Relaxed crystal structures

Ca6ZrSe8 (Fm-3m), relaxed in r2SCAN+rVV10:
{"group": "Fm-3m", "cell": {"a": 11.72}, "sites": [["Ca", "24d", 0, 0.25, 0.25], ["Zr", "4a", 0, 0, 0], ["Se", "8c", 0.25, 0.25, 0.25], ["Se", "24e", 0.2331, 0, 0]]}

Sr6HfO8 (Fm-3m), relaxed in r2SCAN+rVV10:
{"group": "Fm-3m", "cell": {"a": 10.096}, "sites": [["Sr", "24d", 0, 0.25, 0.25], ["Hf", "4a", 0, 0, 0], ["O", "8c", 0.25, 0.25, 0.25], ["O", "24e", 0.2102, 0, 0]]}

Ca6ZrO8 (Fm-3m), relaxed in r2SCAN+rVV10:
{"group": "Fm-3m", "cell": {"a": 9.512}, "sites": [["Ca", "24d", 0, 0.25, 0.25], ["Zr", "4a", 0, 0, 0], ["O", "8c", 0.25, 0.25, 0.25], ["O", "24e", 0.2218, 0, 0]]}

Sr6HfSe8 (Fm-3m), relaxed in r2SCAN+rVV10:
{"group": "Fm-3m", "cell": {"a": 12.315}, "sites": [["Sr", "24d", 0, 0.25, 0.25], ["Hf", "4a", 0, 0, 0], ["Se", "8c", 0.25, 0.25, 0.25], ["Se", "24e", 0.2213, 0, 0]]}

Sr6ZrSe8 (Fm-3m), relaxed in r2SCAN+rVV10:
{"group": "Fm-3m", "cell": {"a": 12.324}, "sites": [["Sr", "24d", 0, 0.25, 0.25], ["Zr", "4a", 0, 0, 0], ["Se", "8c", 0.25, 0.25, 0.25], ["Se", "24e", 0.223, 0, 0]]}

Ca6HfSe8 (Fm-3m), relaxed in r2SCAN+rVV10:
{"group": "Fm-3m", "cell": {"a": 11.711}, "sites": [["Ca", "24d", 0, 0.25, 0.25], ["Hf", "4a", 0, 0, 0], ["Se", "8c", 0.25, 0.25, 0.25], ["Se", "24e", 0.2314, 0, 0]]}

Sr6ZrO8 (Fm-3m), relaxed in r2SCAN+rVV10:
{"group": "Fm-3m", "cell": {"a": 10.11}, "sites": [["Sr", "24d", 0, 0.25, 0.25], ["Zr", "4a", 0, 0, 0], ["O", "8c", 0.25, 0.25, 0.25], ["O", "24e", 0.2114, 0, 0]]}

Ca6HfO8 (Fm-3m), relaxed in r2SCAN+rVV10:
{"group": "Fm-3m", "cell": {"a": 9.498}, "sites": [["Ca", "24d", 0, 0.25, 0.25], ["Hf", "4a", 0, 0, 0], ["O", "8c", 0.25, 0.25, 0.25], ["O", "24e", 0.2207, 0, 0]]}
